Relaxed structures: Pm-3m PbTiO3(110) on R-3m NaInSe2(10-14)

3 cells of PbTiO3(110) on 2 of NaInSe2(10-14), with [001] along [1-210]; the film is strained by +1.3% and −0.6% in the plane and −0.1% along its normal. The learned potential PET-MAD placed the film on the substrate, for up to three pairs of terminations. DFT then relaxed up to 6 Å on each side of the interface, with the rest of the substrate held and the rest of the film rigid, and the same atoms of each slab alone.

The interface (16 In, 16 Na, 63 O, 21 Pb, 32 Se and 21 Ti atoms), relaxed in r2SCAN+rVV10:
169
Lattice="3.9795 0 0 0 16.5758 0 0 0 56" pbc="T T F"
Se 0.006 5.413 7.042
Se 0.006 13.701 7.042
Na 1.995 3.137 7.255
Na 1.995 11.425 7.255
Se 3.978 0.827 7.371
Se 3.978 9.115 7.371
In 1.994 7.156 7.54
In 1.994 15.444 7.54
In 0.001 0.967 10.133
Na 0 5.081 10.075
In 0.001 9.255 10.133
Na 0 13.369 10.075
Se 1.99 2.865 10.239
Se 1.989 7.309 10.19
Se 1.99 11.153 10.239
Se 1.989 15.597 10.19
Se 0 0.954 12.921
Se 0 9.242 12.921
In 1.99 2.878 13.02
Na 1.99 7.022 13.02
In 1.99 11.166 13.02
Na 1.99 15.31 13.02
Se 0 4.801 13.119
Se 0 13.089 13.119
Se 1.99 2.865 15.79
Se 1.99 11.153 15.79
Na 0 0.645 15.888
In 0 4.789 15.888
Na 0 8.933 15.888
In 0 13.077 15.888
Se 1.99 6.712 15.987
Se 1.99 15 15.987
Se 0 4.776 18.658
Se 0 13.064 18.658
Na 1.99 2.556 18.757
In 1.99 6.699 18.757
Na 1.99 10.844 18.757
In 1.99 14.987 18.757
Se 0 0.335 18.855
Se 0 8.623 18.855
Se 1.99 6.687 21.526
Se 1.99 14.975 21.526
In 0 0.322 21.625
Na 0 4.466 21.625
In 0 8.61 21.625
Na 0 12.754 21.625
Se 1.99 2.246 21.724
Se 1.99 10.534 21.724
Se 0 0.313 24.309
Na 1.989 14.69 24.319
In 1.989 2.252 24.505
Se 3.978 8.632 24.524
In 1.988 10.544 24.517
Se 3.978 12.414 24.602
Se 3.976 4.152 24.668
Na 1.986 6.316 24.697
Na 3.979 0.062 27.087
Se 1.992 14.567 27.1
Se 1.988 2.076 27.242
In 0.001 12.719 27.392
In 3.97 3.945 27.523
Se 1.989 10.821 27.512
Na 3.972 8.194 27.557
Se 1.977 5.828 27.806
O 0.009 13.618 29.461
O 0.025 3.428 29.679
O 0.009 8.718 29.727
Pb 1.96 14.946 29.936
Pb 1.934 9.91 30.4
Pb 1.9 4.634 30.635
O 2.029 1.96 30.936
Ti 3.842 2.087 31.044
O 1.996 12.893 31.046
O 1.995 7.445 31.076
Ti 3.878 7.54 31.168
Ti 3.924 12.885 31.236
O 0.035 5.842 32.102
O 0.026 11.29 32.112
O 0.034 0.455 32.16
O 0.016 14.248 32.394
O 0.019 3.184 32.458
O 0.009 8.656 32.55
Ti 3.897 15.902 33.571
Pb 1.861 2.034 33.742
O 2.022 4.674 33.733
Ti 3.856 4.778 33.685
Ti 3.844 10.29 33.739
Pb 1.891 7.583 33.808
O 2.02 10.166 33.785
O 2.018 15.704 33.75
Pb 1.926 13.251 33.88
O 0.018 0.604 35.025
O 0.012 6.14 35.029
O 0.032 3.367 35.129
O 0.009 11.64 35.057
O 0.016 14.367 35.107
O 0.027 8.891 35.161
O 1.976 1.977 36.478
Ti 3.966 1.977 36.478
Pb 1.976 4.74 36.478
O 1.976 7.502 36.478
Ti 3.966 7.502 36.478
Pb 1.976 10.265 36.478
O 1.976 13.028 36.478
Ti 3.966 13.028 36.478
Pb 1.976 15.79 36.478
O 3.966 0.596 37.865
O 3.966 3.358 37.865
O 3.966 6.121 37.865
O 3.966 8.884 37.865
O 3.966 11.646 37.865
O 3.966 14.409 37.865
Pb 1.976 1.977 39.253
O 1.976 4.74 39.253
Ti 3.966 4.74 39.253
Pb 1.976 7.502 39.253
O 1.976 10.265 39.253
Ti 3.966 10.265 39.253
Pb 1.976 13.028 39.253
O 1.976 15.79 39.253
Ti 3.966 15.79 39.253
O 3.966 0.596 40.64
O 3.966 3.358 40.64
O 3.966 6.121 40.64
O 3.966 8.884 40.64
O 3.966 11.646 40.64
O 3.966 14.409 40.64
O 1.976 1.977 42.027
Ti 3.966 1.977 42.027
Pb 1.976 4.74 42.027
O 1.976 7.502 42.027
Ti 3.966 7.502 42.027
Pb 1.976 10.265 42.027
O 1.976 13.028 42.027
Ti 3.966 13.028 42.027
Pb 1.976 15.79 42.027
O 3.966 0.596 43.415
O 3.966 3.358 43.415
O 3.966 6.121 43.415
O 3.966 8.884 43.415
O 3.966 11.646 43.415
O 3.966 14.409 43.415
Pb 2.07 2.186 44.655
O 1.958 4.696 44.734
Pb 2.07 7.712 44.655
O 1.958 10.221 44.734
Pb 2.07 13.237 44.655
O 1.958 15.746 44.734
Ti 0.124 4.85 44.863
Ti 0.124 10.375 44.863
Ti 0.124 15.9 44.863
O 3.961 3.227 46.034
O 3.961 8.752 46.034
O 3.961 14.277 46.034
O 3.965 0.377 46.397
O 3.965 5.902 46.397
O 3.965 11.427 46.397
Ti 0.056 2.004 47.328
Ti 0.056 7.529 47.328
Ti 0.056 13.054 47.328
O 1.986 2.049 47.484
O 1.986 7.575 47.484
O 1.986 13.1 47.484
Pb 2.021 4.112 48.499
Pb 2.021 9.638 48.499
Pb 2.021 15.163 48.499
O 0.002 2.999 48.945
O 0.002 8.524 48.945
O 0.002 14.049 48.945

The strained slab of Pm-3m PbTiO3(110) alone (63 O, 21 Pb and 21 Ti atoms), relaxed in r2SCAN+rVV10:
105
Lattice="3.9795 0 0 0 16.5758 0 0 0 33.6" pbc="T T F"
O 3.971 3.028 7.165
O 3.971 8.55 7.162
O 3.971 14.077 7.164
Pb 1.943 4.148 7.691
Pb 1.945 9.67 7.685
Pb 1.945 15.197 7.688
O 1.983 2.011 8.598
O 1.983 7.537 8.598
O 1.983 13.062 8.598
Ti 3.91 1.955 8.711
Ti 3.913 7.479 8.711
Ti 3.914 13.005 8.711
O 0.011 0.271 9.57
O 0.01 5.796 9.57
O 0.01 11.322 9.57
O 0.006 3.134 10.055
O 0.006 8.659 10.055
O 0.006 14.185 10.055
Ti 3.857 4.811 11.167
Ti 3.857 10.337 11.166
Ti 3.857 15.862 11.167
O 2.018 4.661 11.275
O 2.018 10.186 11.276
O 2.018 15.712 11.276
Pb 1.907 2.133 11.378
Pb 1.908 7.659 11.378
Pb 1.909 13.184 11.378
O 0.009 0.621 12.542
O 0.009 6.146 12.542
O 0.009 11.671 12.542
O 0.02 3.375 12.679
O 0.019 8.9 12.679
O 0.02 14.425 12.679
O 1.975 1.985 14.006
Ti 3.965 1.985 14.006
Pb 1.975 4.748 14.006
O 1.975 7.51 14.006
Ti 3.965 7.51 14.006
Pb 1.975 10.273 14.006
O 1.975 13.036 14.006
Ti 3.965 13.036 14.006
Pb 1.975 15.798 14.006
O 3.965 0.604 15.393
O 3.965 3.366 15.393
O 3.965 6.129 15.393
O 3.965 8.892 15.393
O 3.965 11.654 15.393
O 3.965 14.417 15.393
Pb 1.975 1.985 16.781
O 1.975 4.748 16.781
Ti 3.965 4.748 16.781
Pb 1.975 7.51 16.781
O 1.975 10.273 16.781
Ti 3.965 10.273 16.781
Pb 1.975 13.036 16.781
O 1.975 15.798 16.781
Ti 3.965 15.798 16.781
O 3.965 0.604 18.168
O 3.965 3.366 18.168
O 3.965 6.129 18.168
O 3.965 8.892 18.168
O 3.965 11.654 18.168
O 3.965 14.417 18.168
O 1.975 1.985 19.555
Ti 3.965 1.985 19.555
Pb 1.975 4.748 19.555
O 1.975 7.51 19.555
Ti 3.965 7.51 19.555
Pb 1.975 10.273 19.555
O 1.975 13.036 19.555
Ti 3.965 13.036 19.555
Pb 1.975 15.798 19.555
O 3.965 0.604 20.943
O 3.965 3.366 20.943
O 3.965 6.129 20.943
O 3.965 8.892 20.943
O 3.965 11.654 20.943
O 3.965 14.417 20.943
Pb 2.069 2.194 22.183
Pb 2.069 7.72 22.183
Pb 2.069 13.245 22.183
O 1.957 4.704 22.262
O 1.957 10.229 22.262
O 1.957 15.754 22.262
Ti 0.123 4.858 22.391
Ti 0.123 10.383 22.391
Ti 0.123 15.908 22.391
O 3.96 3.235 23.562
O 3.96 8.76 23.562
O 3.96 14.285 23.562
O 3.964 0.385 23.925
O 3.964 5.91 23.925
O 3.964 11.435 23.925
Ti 0.055 2.012 24.856
Ti 0.055 7.537 24.856
Ti 0.055 13.062 24.856
O 1.985 2.057 25.012
O 1.985 7.583 25.012
O 1.985 13.108 25.012
Pb 2.02 4.121 26.027
Pb 2.02 9.646 26.027
Pb 2.02 15.171 26.027
O 0.001 3.007 26.473
O 0.001 8.532 26.473
O 0.001 14.057 26.473
